Relaxed surfaces of CaC2 (P2)

Miller indices refer to the conventional cell with roughly a = 5.3 Å, b = 5.2 Å, c = 7.1 Å, beta = 92.2°. A slab's termination, or an adsorbate's site, needn't be the most stable one. Unless it was free, the lattice is the bulk crystal's, which may come from another functional.

A (010) slab (16 C and 8 Ca atoms), relaxed in r2SCAN with the first 12 atoms held:
24
Lattice="5.2933 0 0 -0.313 7.0711 0 0 0 22.8727" pbc="T T F"
Ca 4.378 1.921 10.147
Ca 0.602 5.15 10.147
C 1.454 2.702 10.163
C 2.49 3.536 10.162
C 3.526 4.369 10.163
C 3.934 2.109 12.71
C 1.046 4.962 12.71
Ca 1.396 2.37 12.774
Ca 3.584 4.701 12.774
C 4.528 0.998 12.91
C 0.453 6.073 12.91
C 0 0 13.418
C 3.923 2.135 7.463
C 1.058 4.936 7.463
C 4.515 1.016 7.642
C 0.465 6.055 7.642
Ca 1.373 2.334 7.709
Ca 3.608 4.737 7.709
C 0 0 8.138
Ca 4.427 1.972 15.324
C 1.421 2.749 15.305
C 2.49 3.536 15.335
C 3.559 4.322 15.305
Ca 0.553 5.099 15.324

A (101) slab (24 C and 12 Ca atoms), relaxed in r2SCAN:
36
Lattice="5.1999 0 0 0 9.0239 0 0 0 26.4783" pbc="T T F"
Ca 2.482 1.215 7.595
C 5.082 1.082 7.91
C 2.512 8.077 8.892
C 2.836 4.356 9.05
C 3.37 5.605 9.046
C 2.783 6.833 8.954
Ca 5.175 7.755 8.993
C 5.16 1.109 9.231
C 2.566 3.126 9.276
Ca 0.03 3.536 9.609
C 0.038 1.078 10.567
Ca 2.651 0.915 10.741
Ca 2.664 4.703 11.624
C 0.053 4.488 11.91
Ca 0.021 2.052 12.84
C 2.593 2.515 13.052
C 3.234 0 13.239
C 0.055 4.512 13.239
C 2.76 7.757 13.223
C 2.76 1.267 13.255
C 2.593 6.509 13.426
Ca 0.021 6.972 13.638
C 0.053 4.535 14.568
Ca 2.664 4.321 14.854
Ca 2.651 8.109 15.737
C 0.038 7.946 15.911
Ca 0.03 5.488 16.869
C 2.566 5.898 17.202
C 5.16 7.915 17.247
C 3.37 3.419 17.433
C 2.836 4.668 17.429
Ca 5.175 1.269 17.485
C 2.783 2.191 17.524
C 2.512 0.947 17.587
C 5.082 7.942 18.568
Ca 2.482 7.809 18.884

A (010) slab (16 C and 8 Ca atoms), relaxed in r2SCAN with the first 12 atoms held:
24
Lattice="5.2933 0 0 -0.313 7.0711 0 0 0 23.4916" pbc="T T F"
C 3.934 2.109 10.073
Ca 1.396 2.37 10.137
Ca 3.584 4.701 10.137
C 1.046 4.962 10.073
C 4.528 0.998 10.273
C 0.453 6.073 10.273
C 0 0 10.782
Ca 4.378 1.921 12.71
C 1.454 2.702 12.726
C 2.49 3.536 12.725
C 3.526 4.369 12.726
Ca 0.602 5.15 12.71
C 1.456 2.696 7.535
C 2.49 3.536 7.49
C 3.524 4.375 7.535
Ca 4.378 2.035 7.566
Ca 0.603 5.036 7.566
C 0 0 14.795
C 4.511 1.023 15.246
Ca 1.366 2.338 15.181
Ca 3.614 4.733 15.181
C 0.469 6.048 15.246
C 3.917 2.148 15.399
C 1.063 4.923 15.399

A (011) slab (24 C and 12 Ca atoms), relaxed in r2SCAN with the first 12 atoms held:
36
Lattice="5.2933 0 0 -0.313 8.7772 0 0 0 26.206" pbc="T T F"
Ca 3.584 5.312 11.699
C 1.046 5.559 11.802
Ca 4.378 1.548 12.125
C 1.454 2.167 12.6
C 0.453 6.336 12.621
C 2.49 2.839 13.093
C 3.526 3.51 13.588
C 4.98 6.839 13.622
C 4.215 7.944 13.804
Ca 0.602 4.148 14.038
C 3.934 0.18 14.301
Ca 1.396 0.352 14.507
C 1.346 0.083 7.531
Ca 3.425 8.476 7.818
Ca 4.405 4.594 8.071
C 0.717 0.71 8.433
C 1.454 5.145 8.414
C 2.468 5.869 8.816
C 3.531 6.563 9.275
C 5.19 1.084 9.481
C 4.488 2.236 9.647
Ca 0.594 7.206 9.794
C 3.932 3.282 10.125
Ca 1.393 3.382 10.362
Ca 3.586 2.322 15.9
C 1.031 2.417 15.888
Ca 4.031 7.31 16.391
C 0.64 3.202 16.813
C 1.048 7.899 16.916
C 2.108 8.611 17.343
C 3.444 0.558 17.726
C 0.16 3.716 17.977
C 4.449 4.652 18.06
Ca 0.488 1.154 18.209
C 3.68 5.634 18.249
Ca 1.295 5.991 18.415
